Relaxed structures from a DFT study of these cases:
- an O vacancy with added F near the interface of SiO2 on the polar faces of GaN
- an O vacancy near the interface of SiO2 on the polar faces of GaN

They can include metastable forms and reference structures, such as a clean host or a free molecule. Learned potentials proposed many of the starting structures, and made any amorphous part.

A periodic cell (FGa79H6N75O73Si33, charge +1), relaxed in HSE06:
267
Lattice="11.4786 0 0 -0.4415 11.4701 0 0.483 -0.349 25.1699" pbc="T T T"
N 8.351 7.264 0.509
N 2.177 8.883 0.461
N 7.46 10.425 0.643
N 9.294 4.253 0.721
N 3.145 5.785 0.71
N 0.03 6.523 0.694
N 5.292 8.041 0.717
N 4.378 11.126 0.687
N 1.737 0.466 0.789
N 10.168 1.234 0.817
N 7.067 1.959 0.844
N 3.98 2.722 0.819
N 0.902 3.495 0.818
N 6.182 4.966 0.772
N 10.533 9.597 0.795
Ga 10.139 7.764 1.248
Ga 7.941 5.509 1.326
Ga 1.779 7.08 1.287
Ga 7.088 8.601 1.284
Ga 3.946 9.347 1.313
Ga 0.859 10.117 1.329
Ga 6.572 0.166 1.352
Ga 3.526 0.924 1.371
Ga 0.425 1.72 1.438
Ga 8.85 2.478 1.404
Ga 5.745 3.228 1.442
Ga 2.666 4.021 1.383
Ga 11.047 4.782 1.377
Ga 4.9 6.248 1.411
Ga 9.241 10.934 1.356
N 10.152 7.797 3.228
N 7.089 8.577 3.24
N 6.628 0.151 3.3
N 3.551 0.928 3.322
N 8.84 2.47 3.349
N 2.674 3.999 3.319
N 11.057 4.752 3.316
N 7.965 5.529 3.28
N 4.89 6.285 3.33
N 1.8 7.068 3.251
N 3.98 9.333 3.26
N 0.905 10.093 3.272
N 9.275 10.873 3.307
N 0.465 1.698 3.364
N 5.749 3.22 3.367
Ga 3.117 5.784 3.948
Ga 0.02 6.55 3.912
Ga 8.407 7.302 3.935
Ga 5.326 8.074 3.94
Ga 2.228 8.836 3.949
Ga 10.608 9.579 3.908
Ga 7.52 10.352 3.947
Ga 1.786 0.405 3.959
Ga 10.17 1.184 3.974
Ga 7.076 1.935 3.971
Ga 3.983 2.712 3.992
Ga 0.908 3.486 3.97
Ga 9.285 4.261 3.96
Ga 6.215 5.009 3.976
Ga 4.428 11.115 3.957
N 1.806 0.395 5.903
N 10.197 1.171 5.923
N 7.084 1.932 5.908
N 3.997 2.707 5.936
N 0.921 3.471 5.9
N 9.291 4.255 5.9
N 6.221 5.008 5.917
N 3.146 5.769 5.887
N 0.043 6.538 5.873
N 8.419 7.297 5.89
N 5.345 8.063 5.899
N 2.26 8.841 5.895
N 10.65 9.577 5.862
N 7.544 10.341 5.899
N 4.456 11.107 5.911
Ga 0.504 1.684 6.547
Ga 8.854 2.459 6.515
Ga 11.071 4.739 6.518
Ga 1.828 7.046 6.506
Ga 10.187 7.811 6.527
Ga 9.326 10.834 6.529
Ga 6.67 0.148 6.555
Ga 3.564 0.909 6.553
Ga 5.777 3.226 6.558
Ga 2.67 4.001 6.557
Ga 7.973 5.521 6.581
Ga 4.905 6.278 6.574
Ga 7.107 8.564 6.572
Ga 4.029 9.325 6.573
Ga 0.92 10.094 6.562
N 8.857 2.451 8.441
N 1.874 7.043 8.427
N 6.701 0.142 8.51
N 3.581 0.903 8.503
N 0.541 1.667 8.499
N 5.783 3.227 8.502
N 2.661 4.006 8.495
N 11.082 4.713 8.456
N 7.97 5.51 8.541
N 4.93 6.269 8.536
N 10.2 7.802 8.479
N 7.135 8.557 8.532
N 4.066 9.317 8.546
N 0.949 10.091 8.534
N 9.371 10.809 8.475
Ga 10.205 1.172 9
Ga 0.1 6.52 8.982
Ga 7.108 1.948 9.132
Ga 3.992 2.728 9.076
Ga 9.312 4.219 9.111
Ga 2.27 8.796 9.136
Ga 4.489 11.133 9.125
Ga 1.843 0.392 9.217
Ga 0.917 3.454 9.177
Ga 6.211 4.982 9.249
Ga 3.157 5.768 9.185
Ga 8.452 7.279 9.197
Ga 5.401 8.022 9.21
Ga 10.688 9.544 9.203
Ga 7.613 10.343 9.157
N 0.185 6.517 10.842
N 10.191 1.175 10.873
N 3.952 2.752 10.966
N 9.317 4.2 11.044
N 7.092 1.95 11.08
N 3.19 5.754 11.112
N 2.327 8.795 11.081
N 7.701 10.363 11.099
N 4.501 11.142 11.117
N 0.861 3.417 11.192
N 8.47 7.257 11.176
N 5.442 8.043 11.24
N 1.891 0.394 11.267
N 6.189 4.946 11.262
N 10.757 9.481 11.255
Ga 4.081 9.329 11.472
Ga 11.069 4.831 11.571
Ga 6.767 0.154 11.704
Ga 3.702 1.034 11.72
Ga 0.395 1.563 11.696
Ga 8.892 2.413 11.655
Ga 5.688 3.11 11.747
Ga 10.313 7.584 11.655
Ga 9.504 10.905 11.657
Ga 2.67 3.988 11.807
Ga 7.994 5.434 11.79
Ga 1.85 6.993 11.774
Ga 7.24 8.617 11.879
Ga 1.069 10.029 11.942
Ga 4.882 6.247 11.978
O 10.631 6.022 13.025
O 11.01 0.37 13.143
O 4.888 2.069 13.239
H 2.658 3.918 13.342
H 1.637 6.942 13.29
O 9.005 2.034 13.425
O 6.704 -0.126 13.457
O 8.23 5.245 13.576
O 7.443 8.966 13.661
O 1.561 9.771 13.677
O 4.821 6.267 13.815
Si 9.892 0.966 14.231
Si 9.654 5.546 14.241
Si 7.15 10.387 14.389
O 8.588 11.137 14.697
Si 5.011 2.409 14.849
O 6.137 3.596 14.919
O 3.244 8.019 14.871
Si 2.491 9.446 14.94
O 10.253 4.256 14.985
O 3.669 10.571 14.954
Si 4.009 6.626 15.167
O 9.69 6.811 15.252
O 10.668 1.694 15.447
O 3.586 2.916 15.414
O 2.9 5.468 15.495
O 6.231 10.263 15.731
O 5.456 1.164 15.775
O 1.073 3.499 15.818
Si 10.978 3.202 15.967
Si 4.829 11.035 15.985
Si 2.585 3.994 16.081
O 7.462 5.837 16.056
Si 6.87 4.305 16.177
O 1.727 9.497 16.35
Si 8.634 6.92 16.452
O 4.898 6.793 16.565
O 8.003 3.308 16.729
O 8.357 8.501 16.714
O 10.741 9.74 16.919
O 5.733 4.445 17.326
O 10.432 3.323 17.503
Si 9.246 9.596 17.524
O 4.329 10.681 17.498
Si 0.735 9.527 17.589
O 2.742 4.015 17.681
O 8.391 10.957 17.681
Si 5.418 5.943 17.871
O 9.261 6.42 17.859
Si 8.906 3.196 18.073
O 0.875 8.145 18.46
O 1.132 10.792 18.56
O 6.757 6.436 18.701
O 8.629 1.794 18.8
Si 8.198 0.257 18.969
O 4.243 5.796 18.967
Si 4.612 11.192 18.997
O 6.625 -0.001 19.102
O 8.48 4.356 19.14
Si 2.99 4.772 19.07
Si 8.29 5.97 19.078
O 9.601 9.189 19.059
O 4.312 1.146 19.212
O 1.709 5.702 19.439
Si 1.244 7.223 19.75
Si 1.397 -0.138 20.084
O 3.331 3.575 20.125
O 4.122 10.109 20.167
O 8.347 11.078 20.342
O 11.307 -0.233 20.435
O 2.082 1.296 20.432
Si 3.563 1.996 20.366
O 8.775 6.676 20.449
Si 9.66 10.151 20.368
O 2.526 7.928 20.489
O 11.414 7.098 20.713
F 7.092 1.962 21.061
Si 2.966 9.365 21.052
O 1.669 10.297 21.092
Si 9.946 7.408 21.312
O 9.757 9.012 21.497
O 4.59 1.857 21.669
Si 6.093 1.777 22.25
O 3.299 9.176 22.695
O 6.321 0.121 22.809
O 9.759 6.831 22.837
O 7.687 -0.062 23.259
O 1.215 7.537 23.369
O 6.585 2.61 23.497
O 4.891 4.494 23.545
O 11.109 4.549 23.54
O 9.619 2.39 23.619
O 2.323 5.006 23.559
O 6.845 6.606 23.634
O 5.738 9.162 23.643
O 3.664 0.296 23.696
O 1.018 1.104 23.67
O 8.239 8.564 23.703
O 9.517 10.827 23.692
O 8.476 4.889 23.754
O 4.229 6.975 23.77
Ga 0.765 5.872 23.919
Si 8.504 6.917 23.886
Si 2.167 8.688 23.852
O 1.238 10.027 23.921
Ga 4.627 10.606 23.91
Ga 10.693 0.981 24.019
Ga 6.641 4.409 23.996
Si 8.125 10.118 24.031
Si 9.775 3.907 24.093
Si 3.743 5.429 24.088
Si 5.66 7.651 24.133
Si 2.145 0.096 24.182
H 11.032 9.33 24.947
H 7.528 1.671 24.991
H 4.503 2.388 24.969
H 1.387 3.119 24.965
